Relaxed structures: R-3m Sr3P2O8(01-12) on F-43m AlSb(110)

2 cells of Sr3P2O8(01-12) on 3 of AlSb(110), with [01-1-1] along [1-1-2]; the film is strained by +3.8% and −0.4% in the plane and −0.9% along its normal. The learned potential PET-MAD placed the film on the substrate, for up to three pairs of terminations. DFT then relaxed up to 6 Å on each side of the interface, with the rest of the substrate held and the rest of the film rigid, and the same atoms of each slab alone.

The interface (33 Al, 80 O, 20 P, 33 Sb and 30 Sr atoms), relaxed in r2SCAN+rVV10:
196
Lattice="4.3594 6.1652 0 -8.7189 6.1652 0 0 0 57.6" pbc="T T F"
Sb -2.184 1.735 6.545
Sb -6.543 7.9 6.545
Sb -2.184 7.9 6.545
Al -0.007 0.486 7.355
Al -4.366 6.652 7.355
Al -0.007 6.652 7.355
Al -2.177 3.056 8.873
Al -6.537 9.221 8.873
Al -2.177 9.221 8.873
Sb -4.357 4.606 9.011
Sb 0.002 4.606 9.011
Sb -4.357 10.772 9.011
Sb -2.178 1.57 11.125
Sb -6.538 7.736 11.125
Sb -2.178 7.736 11.125
Al -0.001 0.021 11.171
Al -4.36 6.186 11.171
Al -0.001 6.186 11.171
Al -2.18 3.083 13.328
Al 2.18 3.083 13.328
Sb -4.359 4.624 13.328
Sb 0 4.624 13.328
Al -2.18 9.248 13.328
Sb -4.359 10.789 13.328
Al 0 0 15.508
Sb -2.18 1.541 15.508
Al -4.359 6.165 15.508
Al 0 6.165 15.508
Sb -6.539 7.707 15.508
Sb -2.18 7.707 15.508
Al -2.18 3.083 17.687
Al 2.18 3.083 17.687
Sb -4.359 4.624 17.687
Sb 0 4.624 17.687
Al -2.18 9.248 17.687
Sb -4.359 10.789 17.687
Al 0 0 19.867
Sb -2.18 1.541 19.867
Al -4.359 6.165 19.867
Al 0 6.165 19.867
Sb -6.539 7.707 19.867
Sb -2.18 7.707 19.867
Al -2.18 3.083 22.047
Al 2.18 3.083 22.047
Sb -4.359 4.624 22.047
Sb 0 4.624 22.047
Al -2.18 9.248 22.047
Sb -4.359 10.789 22.047
Al -0.004 0.016 24.179
Al -0.046 6.137 24.245
Sb -6.514 7.668 24.162
Sb -2.164 7.722 24.243
Sb 2.13 7.694 24.216
Al -4.323 6.126 24.314
Al 2.096 3.2 26.174
Sb -4.258 10.607 26.23
Al -2.266 3.001 26.44
Sb -0.131 4.583 26.422
Al -2.01 9.148 26.502
Sb -4.343 4.734 26.67
Al 0.061 0.417 27.654
Sb -6.645 8.115 28.445
Sb 2.121 7.441 28.469
Al -0.063 5.976 28.717
Al -4.445 6.705 28.71
Sb -2.011 7.81 28.805
O 0.06 5.342 30.399
O -4.845 6.111 30.4
Sr -3.958 3.644 30.495
O -1.499 3.397 30.665
Sr 0.115 1.377 30.94
O -4.165 8.403 31.245
P -0.633 4.386 31.426
P -4.897 7.132 31.634
O -6.31 7.53 32.116
O 0.465 3.597 32.2
O -1.449 10.081 32.333
Sr -5.757 10.221 32.344
O -3.627 11.478 32.306
O -1.473 5.162 32.445
O 2.739 6.728 32.401
O 0.669 8.291 32.398
Sr -1.856 7.616 32.535
O -4.145 6.41 32.768
P -2.643 10.634 33.138
P 1.68 7.473 33.24
O -3.422 9.451 33.782
O -1.912 2.329 34.148
Sr -3.879 4.236 34.106
O 0.938 6.473 34.125
Sr 0.493 1.056 34.205
O -6.427 5.361 34.275
O 2.15 3.412 34.684
O -2.252 6.506 34.743
Sr -0.383 4.55 34.753
Sr -4.716 7.57 34.941
O 3.581 5.449 35.21
O -0.833 8.57 35.189
P 2.749 4.313 35.81
P -1.601 7.401 35.821
O -0.195 2.35 36.462
O -2.495 3.961 36.462
O -4.554 5.432 36.462
O -6.855 7.044 36.462
Sr 1.744 7.516 36.579
Sr -2.615 10.599 36.579
O 1.62 4.903 36.695
O -0.679 6.523 36.696
O -2.74 7.986 36.695
O -5.038 9.605 36.696
P 0.734 1.473 37.342
P -3.625 4.556 37.342
O -0.067 0.331 37.981
O -4.426 3.413 37.981
Sr -0.487 4.364 38.303
Sr -4.846 7.446 38.303
O 1.368 2.375 38.425
O -2.992 5.458 38.425
O 1.124 6.625 38.897
O -3.236 9.707 38.897
Sr 2.977 4.64 39.018
Sr -1.382 7.723 39.018
O -1.807 2.508 39.339
O -6.167 5.591 39.339
P 1.755 7.53 39.979
P -2.604 10.612 39.979
O 0.87 4.096 40.627
O -1.189 5.567 40.627
O -3.49 7.179 40.627
O -5.549 8.65 40.627
Sr 0.75 1.486 40.744
Sr -3.609 4.569 40.744
O 2.686 6.658 40.861
O 0.625 8.121 40.859
O -1.673 9.741 40.861
O -3.734 11.204 40.859
P -0.26 4.691 41.507
P -4.619 7.773 41.507
O -1.061 3.549 42.145
O -5.421 6.631 42.145
Sr 2.879 4.499 42.468
Sr -1.481 7.581 42.468
O 0.373 5.593 42.59
O -3.986 8.675 42.59
O 0.129 0.595 43.062
O -4.23 3.677 43.062
Sr -2.377 1.693 43.183
Sr -6.736 4.775 43.183
O 1.558 2.643 43.503
O -2.802 5.726 43.503
P 0.761 1.5 44.144
P -3.599 4.582 44.144
O 2.176 5.702 44.792
O -0.125 7.314 44.791
O -2.184 8.785 44.792
O -4.484 10.397 44.791
Sr -0.244 4.704 44.909
Sr -4.604 7.786 44.909
O -0.369 2.091 45.024
O -2.668 3.711 45.026
O -4.729 5.174 45.024
O -7.027 6.793 45.026
P 3.105 4.826 45.672
P -1.254 7.908 45.672
O 2.303 3.69 46.315
O -2.057 6.772 46.315
Sr 1.89 7.707 46.73
Sr -2.47 10.789 46.73
O 3.733 5.731 46.764
O -0.626 8.813 46.764
O -0.835 3.786 47.237
O -5.194 6.868 47.237
Sr 1.039 1.832 47.264
Sr -3.321 4.915 47.264
O 0.533 5.863 47.723
O -3.827 8.946 47.723
P -0.262 4.704 48.364
P -4.622 7.787 48.364
O -3.172 2.906 48.893
O -7.532 5.988 48.893
Sr 3.155 4.721 48.989
Sr -1.204 7.803 48.989
O -1.461 5.289 49.141
O -5.821 8.371 49.141
O 0.697 3.825 49.206
O -3.663 6.907 49.206
O -1.361 1.167 49.267
O -5.72 4.25 49.267
P -2.494 1.987 49.994
P -6.854 5.069 49.994
O 0.744 7.272 50.518
O -3.616 10.354 50.518
Sr 0.778 1.773 50.56
Sr -3.581 4.856 50.56
O -1.83 2.886 51.048
O -6.189 5.969 51.048

The strained slab of R-3m Sr3P2O8(01-12) alone (80 O, 20 P and 30 Sr atoms), relaxed in r2SCAN+rVV10:
130
Lattice="4.3594 6.1652 0 -8.7189 6.1652 0 0 0 34.56" pbc="T T F"
O -1.02 3.147 6.972
O -5.379 6.229 6.973
Sr 0.72 1.173 7.448
Sr -3.637 4.256 7.448
O 0.752 4.921 7.509
O -3.612 8.009 7.513
P -0.367 4.041 8.034
P -4.729 7.123 8.036
O -1.506 4.854 8.759
O -5.869 7.933 8.764
O 0.801 8.375 8.816
O -3.559 11.458 8.816
O 2.952 6.905 8.882
O -1.408 9.988 8.883
O 0.309 3.12 9.133
Sr 2.702 4.384 9.057
O -4.049 6.202 9.133
Sr -1.659 7.469 9.057
P 1.751 7.489 9.657
P -2.608 10.571 9.658
O 0.95 6.327 10.288
O -3.41 9.41 10.289
Sr 0.447 1.099 10.752
O -2.038 2.237 10.789
Sr -3.913 4.182 10.752
O -6.397 5.32 10.789
O 2.106 3.36 11.272
Sr -0.402 4.479 11.286
O -2.254 6.442 11.272
Sr -4.761 7.562 11.287
O 3.532 5.404 11.688
O -0.828 8.486 11.687
P 2.737 4.272 12.355
P -1.623 7.354 12.356
O -0.196 2.328 13.001
O -2.496 3.94 13
O -4.556 5.411 13.001
O -6.856 7.023 13
Sr 1.743 7.495 13.117
Sr -2.616 10.577 13.117
O 1.619 4.882 13.233
O -0.68 6.502 13.234
O -2.741 7.965 13.233
O -5.039 9.584 13.234
P 0.733 1.452 13.88
P -3.626 4.534 13.88
O -0.068 0.31 14.519
O -4.428 3.392 14.519
Sr -0.488 4.343 14.841
Sr -4.847 7.425 14.841
O 1.367 2.354 14.963
O -2.993 5.437 14.963
O 1.123 6.603 15.435
O -3.237 9.686 15.435
Sr 2.976 4.619 15.556
Sr -1.383 7.702 15.556
O -1.808 2.487 15.876
O -6.168 5.57 15.876
P 1.754 7.508 16.517
P -2.605 10.591 16.517
O 0.869 4.075 17.165
O -1.19 5.546 17.165
O -3.491 7.158 17.165
O -5.55 8.629 17.165
Sr 0.749 1.465 17.282
Sr -3.61 4.547 17.282
O 2.685 6.637 17.399
O 0.624 8.1 17.397
O -1.674 9.719 17.399
O -3.735 11.182 17.397
P -0.261 4.669 18.045
P -4.62 7.752 18.045
O -1.062 3.527 18.683
O -5.422 6.61 18.683
Sr 2.877 4.478 19.006
Sr -1.482 7.56 19.006
O 0.372 5.572 19.128
O -3.987 8.654 19.128
O 0.128 0.573 19.6
O -4.231 3.656 19.6
Sr 1.982 7.837 19.721
Sr -2.378 10.919 19.721
O 1.557 2.622 20.041
O -2.803 5.705 20.041
P 0.76 1.478 20.682
P -3.6 4.561 20.682
O 2.175 5.681 21.33
O -0.126 7.293 21.329
O -2.185 8.764 21.33
O -4.485 10.375 21.329
Sr -0.245 4.683 21.447
Sr -4.605 7.765 21.447
O -0.37 2.07 21.562
O -2.669 3.689 21.564
O -4.729 5.152 21.562
O -7.028 6.772 21.564
P 3.104 4.804 22.21
P -1.255 7.887 22.21
O 2.302 3.669 22.853
O -2.058 6.751 22.853
O 3.732 5.71 23.302
Sr 1.889 7.686 23.268
O -0.627 8.792 23.302
Sr -2.471 10.768 23.268
Sr 1.038 1.811 23.802
O -0.836 3.764 23.775
Sr -3.322 4.894 23.802
O -5.195 6.847 23.775
O 0.532 5.842 24.261
O -3.828 8.925 24.261
P -0.263 4.683 24.902
P -4.623 7.766 24.902
O -3.173 2.885 25.431
O -7.533 5.967 25.431
Sr 3.154 4.699 25.527
Sr -1.205 7.782 25.527
O 0.696 3.804 25.744
O -1.462 5.268 25.679
O -3.664 6.886 25.744
O -5.822 8.35 25.679
O -1.362 1.146 25.805
O -5.721 4.228 25.805
P -2.495 1.965 26.532
P -6.855 5.048 26.532
Sr 0.777 1.752 27.098
Sr -3.582 4.835 27.098
O 0.743 7.25 27.056
O -3.617 10.333 27.056
O -1.831 2.865 27.586
O -6.19 5.948 27.586
